Relaxed structures from a DFT study of Rh on Cu's site at the 1/2⟨110⟩ edge dislocation in Cu (Fm-3m)

They can include metastable forms and reference structures, such as a clean host or a free molecule. Learned potentials proposed many of the starting structures, and made any amorphous part.

The defect in the perfect supercell (Cu287Rh), relaxed in PBEsol with the first 48 atoms held:
288
Lattice="20.1574 0 0 10.0787 18.5157 0 0 0 8.7284" pbc="T T T"
Cu 5.039 6.172 0
Cu 7.559 6.172 0
Cu 10.079 6.172 0
Cu 12.598 6.172 0
Cu 8.819 2.057 0.727
Cu 16.378 8.229 0.727
Cu 18.898 8.229 0.727
Cu 21.417 8.229 0.727
Cu 18.898 14.401 0.727
Cu 7.559 4.115 1.455
Cu 10.079 4.115 1.455
Cu 17.638 10.287 1.455
Cu 20.157 10.287 1.455
Cu 8.819 0 2.182
Cu 6.299 6.172 2.182
Cu 8.819 6.172 2.182
Cu 11.339 6.172 2.182
Cu 18.898 12.344 2.182
Cu 15.118 8.229 2.91
Cu 17.638 8.229 2.91
Cu 20.157 8.229 2.91
Cu 22.677 8.229 2.91
Cu 8.819 4.115 3.637
Cu 18.898 10.287 3.637
Cu 5.039 6.172 4.364
Cu 7.559 6.172 4.364
Cu 10.079 6.172 4.364
Cu 12.598 6.172 4.364
Cu 8.819 2.057 5.092
Cu 16.378 8.229 5.092
Cu 18.898 8.229 5.092
Cu 21.417 8.229 5.092
Cu 18.898 14.401 5.092
Cu 7.559 4.115 5.819
Cu 10.079 4.115 5.819
Cu 17.638 10.287 5.819
Cu 20.157 10.287 5.819
Cu 8.819 0 6.546
Cu 6.299 6.172 6.546
Cu 8.819 6.172 6.546
Cu 11.339 6.172 6.546
Cu 18.898 12.344 6.546
Cu 15.118 8.229 7.274
Cu 17.638 8.229 7.274
Cu 20.157 8.229 7.274
Cu 22.677 8.229 7.274
Cu 8.819 4.115 8.001
Cu 18.898 10.287 8.001
Cu 0.016 0.025 0.007
Cu 2.528 0.004 0.001
Cu 5.044 0.002 0.002
Cu 7.56 0 0
Cu 10.078 0 0
Cu 12.595 0.001 0.002
Cu 15.11 0.003 0.002
Cu 17.623 0.025 0.008
Cu 15.118 6.173 0
Cu 17.637 6.175 0
Cu 20.158 6.174 -0.001
Cu 22.678 6.173 0
Cu 7.558 12.335 0.003
Cu 10.081 12.334 0.004
Cu 12.599 12.344 0
Cu 15.12 12.344 0
Cu 17.639 12.344 0
Cu 20.158 12.344 0
Cu 22.677 12.343 -0.001
Cu 25.198 12.343 -0.001
Cu 1.266 2.066 0.729
Cu 3.783 2.059 0.729
Cu 6.301 2.058 0.728
Cu 11.337 2.058 0.727
Cu 13.854 2.059 0.729
Cu 16.372 2.064 0.73
Cu 18.898 2.068 0.727
Cu 6.298 8.228 0.728
Cu 8.819 8.227 0.729
Cu 11.339 8.228 0.728
Cu 13.859 8.229 0.728
Cu 23.936 8.229 0.728
Cu 8.819 14.377 0.747
Cu 11.341 14.402 0.729
Cu 13.861 14.402 0.726
Cu 16.379 14.402 0.726
Cu 21.418 14.401 0.727
Cu 23.936 14.401 0.726
Cu 26.456 14.4 0.73
Cu 2.522 4.119 1.456
Cu 5.04 4.116 1.455
Cu 12.597 4.115 1.456
Cu 15.115 4.118 1.456
Cu 17.637 4.119 1.454
Cu 20.158 4.12 1.454
Cu 7.559 10.283 1.457
Cu 10.08 10.282 1.458
Cu 12.6 10.286 1.455
Cu 15.119 10.287 1.455
Cu 22.677 10.287 1.455
Cu 25.197 10.286 1.455
Cu 10.096 16.46 1.479
Cu 12.608 16.46 1.456
Cu 15.123 16.459 1.456
Cu 17.639 16.459 1.455
Cu 20.156 16.458 1.455
Cu 22.672 16.459 1.456
Cu 25.187 16.458 1.456
Cu 27.701 16.459 1.48
Cu 1.267 0.006 2.185
Cu 3.783 0.002 2.185
Cu 6.301 0.001 2.183
Cu 11.337 0.001 2.183
Cu 13.854 0.001 2.185
Cu 16.37 0.004 2.186
Cu 18.897 0.003 2.179
Cu 3.781 6.174 2.183
Cu 13.857 6.173 2.183
Cu 16.378 6.173 2.183
Cu 18.898 6.174 2.181
Cu 21.418 6.173 2.182
Cu 8.819 12.336 2.189
Cu 11.339 12.344 2.183
Cu 13.86 12.344 2.182
Cu 16.38 12.344 2.182
Cu 21.417 12.343 2.181
Cu 23.936 12.343 2.181
Cu 26.457 12.343 2.183
Cu 2.523 2.06 2.911
Cu 5.042 2.059 2.912
Cu 7.56 2.058 2.91
Cu 10.078 2.058 2.91
Cu 12.596 2.058 2.911
Cu 15.114 2.059 2.912
Cu 17.636 2.059 2.906
Cu 20.158 2.06 2.906
Cu 5.04 8.23 2.91
Cu 7.559 8.228 2.911
Cu 10.079 8.227 2.911
Cu 12.598 8.23 2.91
Cu 10.082 14.398 2.918
Cu 12.601 14.402 2.907
Cu 15.12 14.401 2.908
Cu 17.639 14.401 2.909
Cu 20.157 14.401 2.909
Cu 22.676 14.4 2.908
Cu 25.195 14.4 2.908
Cu 27.715 14.397 2.919
Cu 3.78 4.116 3.638
Cu 6.3 4.116 3.638
Cu 11.338 4.115 3.637
Cu 13.857 4.115 3.638
Cu 16.378 4.114 3.636
Cu 18.897 4.118 3.634
Cu 21.416 4.114 3.636
Cu 6.3 10.287 3.638
Cu 8.819 10.283 3.641
Cu 11.339 10.287 3.638
Cu 13.86 10.286 3.636
Cu 16.379 10.286 3.637
Cu 21.417 10.285 3.636
Cu 23.936 10.285 3.636
Cu 11.348 16.459 3.637
Cu 13.865 16.459 3.637
Cu 16.381 16.458 3.637
Cu 18.898 16.458 3.637
Cu 21.414 16.459 3.636
Cu 23.93 16.458 3.638
Cu 26.447 16.458 3.638
Cu 28.976 16.458 3.638
Cu 0.001 0.003 4.356
Cu 2.522 0.001 4.367
Cu 5.041 0.001 4.366
Cu 7.559 0 4.365
Cu 10.078 0 4.365
Cu 12.596 0 4.366
Cu 15.115 -0.001 4.367
Cu 17.634 0.003 4.358
Cu 15.118 6.171 4.364
Cu 17.637 6.173 4.363
Cu 20.158 6.173 4.363
Cu 22.676 6.171 4.364
Cu 7.558 12.341 4.369
Cu 10.08 12.342 4.369
Cu 12.602 12.342 4.363
Cu 15.12 12.343 4.363
Cu 17.639 12.344 4.364
Cu 20.157 12.343 4.363
Cu 22.675 12.342 4.362
Cu 25.194 12.341 4.363
Cu 1.259 2.057 5.091
Cu 3.78 2.058 5.093
Cu 6.3 2.058 5.093
Cu 11.337 2.058 5.092
Cu 13.856 2.057 5.093
Cu 16.377 2.057 5.092
Cu 18.897 2.065 5.086
Cu 6.298 8.228 5.092
Cu 8.819 8.227 5.093
Cu 11.339 8.229 5.091
Cu 13.859 8.228 5.091
Cu 23.936 8.227 5.091
Cu 8.819 14.398 5.097
Cu 11.346 14.396 5.089
Cu 13.862 14.4 5.089
Cu 16.38 14.4 5.091
Cu 21.415 14.4 5.09
Cu 23.933 14.399 5.09
Cu 26.45 14.395 5.09
Cu 2.52 4.115 5.819
Cu 5.039 4.114 5.819
Cu 12.598 4.114 5.819
Cu 15.117 4.115 5.819
Cu 17.636 4.119 5.817
Cu 20.158 4.118 5.817
Cu 7.558 10.281 5.82
Cu 10.08 10.282 5.82
Cu 12.601 10.283 5.818
Cu 15.12 10.286 5.819
Cu 22.676 10.285 5.819
Cu 25.194 10.282 5.818
Cu 10.094 16.457 5.796
Cu 12.608 16.458 5.818
Cu 15.123 16.458 5.818
Cu 17.639 16.459 5.819
Cu 20.156 16.458 5.819
Cu 22.672 16.458 5.818
Cu 25.186 16.457 5.818
Cu 27.699 16.457 5.797
Cu 1.26 0 6.545
Cu 3.78 0 6.548
Cu 6.299 0 6.547
Cu 11.338 0 6.548
Cu 13.855 -0.001 6.549
Cu 16.375 -0.001 6.546
Cu 18.897 0.022 6.529
Cu 3.78 6.172 6.546
Cu 13.857 6.172 6.546
Cu 16.377 6.173 6.546
Cu 18.898 6.174 6.545
Cu 21.418 6.173 6.546
Cu 8.819 12.332 6.547
Cu 11.344 12.336 6.545
Cu 13.863 12.342 6.545
Cu 16.38 12.343 6.547
Cu 21.416 12.343 6.545
Cu 23.933 12.341 6.545
Cu 26.451 12.335 6.545
Cu 2.519 2.058 7.275
Cu 5.04 2.058 7.275
Cu 7.559 2.058 7.274
Cu 10.078 2.058 7.274
Cu 12.597 2.057 7.274
Cu 15.117 2.057 7.274
Cu 17.636 2.066 7.271
Cu 20.158 2.065 7.272
Cu 5.039 8.228 7.274
Cu 7.559 8.227 7.274
Cu 10.079 8.226 7.274
Cu 12.599 8.228 7.274
Cu 10.093 14.374 7.267
Cu 12.607 14.397 7.273
Cu 15.121 14.4 7.272
Cu 17.639 14.401 7.274
Cu 20.156 14.401 7.274
Cu 22.673 14.399 7.272
Cu 25.188 14.396 7.273
Cu 27.7 14.375 7.267
Cu 3.779 4.115 8.001
Cu 6.299 4.116 8.001
Cu 11.338 4.115 8.001
Cu 13.858 4.114 8.002
Cu 16.377 4.117 8.001
Cu 18.897 4.121 8
Cu 21.418 4.118 8
Cu 6.299 10.283 8.002
Cu 8.819 10.28 8.003
Cu 11.34 10.284 8.002
Cu 13.859 10.287 8.001
Cu 16.378 10.286 8.002
Cu 21.417 10.286 8.001
Cu 23.937 10.286 8.001
Cu 11.37 16.458 8.001
Cu 13.87 16.459 8.001
Cu 16.382 16.459 8.001
Cu 18.898 16.459 8.001
Cu 21.413 16.458 8.001
Cu 23.925 16.458 8.002
Cu 26.425 16.458 8.002
Rh 28.976 16.457 8.002
